Relaxed structures from a DFT study of SiO adsorbed on Mo(110) precovered with 16.9 Si per nm²

They can include metastable forms and reference structures, such as a clean host or a free molecule. Learned potentials proposed many of the starting structures, and made any amorphous part.

A slab (Mo64OSi20), relaxed in rev-vdW-DF2 with the first 32 atoms held:
85
Lattice="10.9074 0 0 -3.6358 10.2836 0 0 0 25" pbc="T T F"
Mo 0 0 6
Mo 2.727 0 6
Mo 5.454 0 6
Mo 8.181 0 6
Mo -0.909 2.571 6
Mo 1.818 2.571 6
Mo 4.545 2.571 6
Mo 7.272 2.571 6
Mo -1.818 5.142 6
Mo 0.909 5.142 6
Mo 3.636 5.142 6
Mo 6.363 5.142 6
Mo -2.727 7.713 6
Mo 0 7.713 6
Mo 2.727 7.713 6
Mo 5.454 7.713 6
Mo 0.909 1.285 8.226
Mo 3.636 1.285 8.226
Mo 6.363 1.285 8.226
Mo 9.089 1.285 8.226
Mo 0 3.856 8.226
Mo 2.727 3.856 8.226
Mo 5.454 3.856 8.226
Mo 8.181 3.856 8.226
Mo -0.909 6.427 8.226
Mo 1.818 6.427 8.226
Mo 4.545 6.427 8.226
Mo 7.272 6.427 8.226
Mo -1.818 8.998 8.226
Mo 0.909 8.998 8.226
Mo 3.636 8.998 8.226
Mo 6.363 8.998 8.226
Mo -0.894 2.555 10.439
Mo 7.287 2.564 10.43
Mo -1.816 5.142 10.428
Mo 0.919 5.14 10.427
Mo 3.641 5.142 10.44
Mo -0.002 7.715 10.446
Mo 2.728 7.706 10.425
Mo 1.816 10.281 10.432
Mo 4.557 10.281 10.432
Mo 2.721 0.004 10.517
Mo 1.824 2.559 10.458
Mo 4.541 2.564 10.46
Mo 6.372 5.148 10.455
Mo -2.728 7.716 10.503
Mo 5.464 7.721 10.454
Mo -3.629 10.279 10.482
Mo 6.4 1.255 12.626
Mo 0.008 3.87 12.617
Mo 8.194 3.871 12.617
Mo -0.881 6.396 12.64
Mo 3.632 8.983 12.624
Mo 0.919 1.276 12.699
Mo 3.707 1.265 12.742
Mo 9.075 1.306 12.749
Mo 2.727 3.848 12.655
Mo 5.487 3.817 12.667
Mo 1.838 6.422 12.657
Mo 4.553 6.417 12.657
Mo 7.281 6.407 12.726
Mo 0.937 8.986 12.653
Mo 6.353 8.977 12.657
Mo -1.762 8.938 12.798
Si 5.288 0.24 14.744
Si 10.504 0.285 14.69
Si 2.269 0.488 14.743
Si 6.96 2.74 14.696
Si 1.271 2.964 14.72
Si 9.459 3.05 14.733
Si 5.629 5.364 14.74
Si 8.788 5.376 14.701
Si -0.212 7.797 14.721
Si 7.75 0.26 14.762
Si 3.998 3.287 14.78
Si 0.463 5.405 14.761
Si 3.057 5.618 14.798
Si 2.219 8.107 14.82
Si 4.755 8.115 14.805
Si 7.324 8.055 14.836
Si -1.78 8.908 16.172
O 10.532 0.73 16.31
Si 3.862 1.46 16.292
Si 7.201 6.166 16.357
Si -0.171 2.387 16.742

A slab (Mo64OSi20), relaxed in rev-vdW-DF2 with the first 32 atoms held:
85
Lattice="10.9074 0 0 -3.6358 10.2836 0 0 0 25" pbc="T T F"
Mo 0 0 6
Mo 2.727 0 6
Mo 5.454 0 6
Mo 8.181 0 6
Mo -0.909 2.571 6
Mo 1.818 2.571 6
Mo 4.545 2.571 6
Mo 7.272 2.571 6
Mo -1.818 5.142 6
Mo 0.909 5.142 6
Mo 3.636 5.142 6
Mo 6.363 5.142 6
Mo -2.727 7.713 6
Mo 0 7.713 6
Mo 2.727 7.713 6
Mo 5.454 7.713 6
Mo 0.909 1.285 8.226
Mo 3.636 1.285 8.226
Mo 6.363 1.285 8.226
Mo 9.089 1.285 8.226
Mo 0 3.856 8.226
Mo 2.727 3.856 8.226
Mo 5.454 3.856 8.226
Mo 8.181 3.856 8.226
Mo -0.909 6.427 8.226
Mo 1.818 6.427 8.226
Mo 4.545 6.427 8.226
Mo 7.272 6.427 8.226
Mo -1.818 8.998 8.226
Mo 0.909 8.998 8.226
Mo 3.636 8.998 8.226
Mo 6.363 8.998 8.226
Mo 5.452 0 10.436
Mo -0.903 2.564 10.422
Mo 1.827 2.559 10.45
Mo 7.272 2.567 10.424
Mo -1.816 5.145 10.425
Mo 0.914 5.145 10.418
Mo 3.647 5.133 10.427
Mo 2.725 7.705 10.416
Mo 5.468 7.709 10.437
Mo 4.561 10.279 10.425
Mo 2.725 0 10.536
Mo 4.541 2.547 10.476
Mo 6.381 5.146 10.46
Mo -2.725 7.722 10.52
Mo -0.015 7.725 10.47
Mo -3.617 10.271 10.486
Mo 6.413 1.22 12.635
Mo 8.235 3.832 12.638
Mo 0.028 3.879 12.612
Mo 2.712 3.86 12.637
Mo 1.825 6.42 12.643
Mo 4.54 6.433 12.632
Mo 3.645 8.949 12.607
Mo 0.895 1.306 12.652
Mo 9.089 1.284 12.682
Mo 5.455 3.853 12.668
Mo -0.9 6.416 12.657
Mo 7.28 6.414 12.714
Mo 0.948 9.003 12.671
Mo 6.35 9.005 12.673
Mo 3.673 1.27 12.79
Mo -1.776 8.973 12.92
Si 6.905 2.779 14.486
Si 8.789 5.279 14.648
Si 7.839 0.116 14.708
Si 9.779 2.862 14.682
Si 4.007 3.296 14.748
Si 5.505 5.42 14.748
Si -0.147 7.846 14.734
Si 5.334 0.222 14.755
Si 10.391 0.344 14.795
Si 2.061 0.659 14.84
Si 1.319 3.053 14.753
Si 0.405 5.478 14.802
Si 2.983 5.593 14.771
Si 4.84 8.018 14.763
Si 2.283 8.091 14.808
Si 7.356 8.05 14.861
O 7.125 2.883 16.128
Si -1.767 8.956 16.104
Si 3.868 1.458 16.228
Si 7.13 6.095 16.343
Si 8.433 3.822 16.75

A slab (Mo64OSi20), relaxed in rev-vdW-DF2 with the first 32 atoms held:
85
Lattice="10.9074 0 0 -3.6358 10.2836 0 0 0 25" pbc="T T F"
Mo 0 0 6
Mo 2.727 0 6
Mo 5.454 0 6
Mo 8.181 0 6
Mo -0.909 2.571 6
Mo 1.818 2.571 6
Mo 4.545 2.571 6
Mo 7.272 2.571 6
Mo -1.818 5.142 6
Mo 0.909 5.142 6
Mo 3.636 5.142 6
Mo 6.363 5.142 6
Mo -2.727 7.713 6
Mo 0 7.713 6
Mo 2.727 7.713 6
Mo 5.454 7.713 6
Mo 0.909 1.285 8.226
Mo 3.636 1.285 8.226
Mo 6.363 1.285 8.226
Mo 9.089 1.285 8.226
Mo 0 3.856 8.226
Mo 2.727 3.856 8.226
Mo 5.454 3.856 8.226
Mo 8.181 3.856 8.226
Mo -0.909 6.427 8.226
Mo 1.818 6.427 8.226
Mo 4.545 6.427 8.226
Mo 7.272 6.427 8.226
Mo -1.818 8.998 8.226
Mo 0.909 8.998 8.226
Mo 3.636 8.998 8.226
Mo 6.363 8.998 8.226
Mo -0.898 2.558 10.441
Mo 7.291 2.561 10.419
Mo -1.804 5.137 10.424
Mo 0.916 5.143 10.44
Mo 6.37 5.141 10.435
Mo 3.646 5.151 10.425
Mo 2.724 7.703 10.443
Mo 5.456 7.715 10.427
Mo 1.806 10.281 10.436
Mo 4.559 10.275 10.426
Mo 2.72 0.006 10.54
Mo 1.82 2.562 10.464
Mo 4.537 2.555 10.47
Mo -2.716 7.722 10.485
Mo -0.01 7.718 10.462
Mo -3.625 10.275 10.477
Mo 6.404 1.245 12.618
Mo 2.773 3.877 12.609
Mo 8.164 3.874 12.618
Mo -0.913 6.416 12.634
Mo 4.553 6.42 12.641
Mo 3.622 8.987 12.646
Mo 6.345 8.963 12.636
Mo 0.91 1.3 12.698
Mo 9.085 1.275 12.704
Mo 5.509 3.818 12.655
Mo -0.01 3.851 12.669
Mo 1.807 6.41 12.703
Mo 7.278 6.417 12.656
Mo 0.931 8.987 12.664
Mo 3.711 1.27 12.818
Mo -1.801 8.982 12.861
Si 9.473 2.904 14.64
Si 1.541 2.971 14.605
Si 8.682 5.413 14.65
Si 5.335 0.203 14.733
Si 10.494 0.174 14.715
Si 6.97 2.717 14.684
Si 5.701 5.42 14.71
Si -0.189 7.812 14.718
Si 7.815 0.283 14.796
Si 2.122 0.52 14.844
Si 4.111 3.331 14.759
Si 0.352 5.41 14.781
Si 3.119 5.615 14.768
Si 7.284 7.97 14.842
Si 2.235 8.106 14.849
Si 4.762 8.095 14.784
Si 3.879 1.468 16.199
O -0.941 2.882 16.227
Si -1.826 8.863 16.172
Si 7.209 6.115 16.449
Si 0.489 3.718 16.716

A slab (Mo64OSi20), relaxed in rev-vdW-DF2 with the first 32 atoms held:
85
Lattice="10.9074 0 0 -3.6358 10.2836 0 0 0 25" pbc="T T F"
Mo 0 0 6
Mo 2.727 0 6
Mo 5.454 0 6
Mo 8.181 0 6
Mo -0.909 2.571 6
Mo 1.818 2.571 6
Mo 4.545 2.571 6
Mo 7.272 2.571 6
Mo -1.818 5.142 6
Mo 0.909 5.142 6
Mo 3.636 5.142 6
Mo 6.363 5.142 6
Mo -2.727 7.713 6
Mo 0 7.713 6
Mo 2.727 7.713 6
Mo 5.454 7.713 6
Mo 0.909 1.285 8.226
Mo 3.636 1.285 8.226
Mo 6.363 1.285 8.226
Mo 9.089 1.285 8.226
Mo 0 3.856 8.226
Mo 2.727 3.856 8.226
Mo 5.454 3.856 8.226
Mo 8.181 3.856 8.226
Mo -0.909 6.427 8.226
Mo 1.818 6.427 8.226
Mo 4.545 6.427 8.226
Mo 7.272 6.427 8.226
Mo -1.818 8.998 8.226
Mo 0.909 8.998 8.226
Mo 3.636 8.998 8.226
Mo 6.363 8.998 8.226
Mo -0.906 2.569 10.427
Mo 1.838 2.563 10.433
Mo 4.555 2.564 10.44
Mo 7.277 2.566 10.427
Mo 0.921 5.135 10.424
Mo 3.648 5.127 10.434
Mo -1.819 5.16 10.447
Mo 2.726 7.71 10.424
Mo 1.813 10.282 10.425
Mo 4.555 10.282 10.439
Mo 6.388 5.162 10.479
Mo -0.01 7.714 10.453
Mo 5.466 7.708 10.467
Mo 8.176 7.719 10.539
Mo -3.631 10.279 10.473
Mo -0.917 10.261 10.485
Mo 0.886 1.298 12.606
Mo 6.349 1.262 12.617
Mo 8.244 3.847 12.623
Mo 0.062 3.856 12.619
Mo 1.842 6.376 12.636
Mo 4.53 6.445 12.618
Mo 0.946 8.953 12.646
Mo 3.63 8.993 12.647
Mo 3.639 1.248 12.694
Mo 9.056 1.301 12.716
Mo 2.776 3.824 12.667
Mo 5.5 3.86 12.672
Mo -0.899 6.421 12.672
Mo 6.353 9.001 12.669
Mo 7.284 6.393 12.884
Mo -1.793 8.982 12.86
Si 7.128 2.76 14.588
Si 5.136 0.138 14.666
Si 7.702 0.242 14.735
Si 10.504 0.385 14.722
Si 4.444 2.713 14.68
Si 9.794 2.865 14.749
Si 8.849 5.161 14.741
Si 2.354 7.873 14.744
Si 4.897 8.021 14.741
Si 2.117 0.833 14.793
Si 1.375 3.16 14.805
Si 2.917 5.373 14.815
Si 5.359 5.439 14.791
Si 0.32 5.572 14.844
Si -0.152 7.948 14.75
Si 7.443 8.215 14.888
Si 7.173 6.174 16.109
Si -1.657 9.197 16.161
Si 4.542 1.334 16.769
Si 7.668 1.705 16.842
O 6.088 1.587 17.4
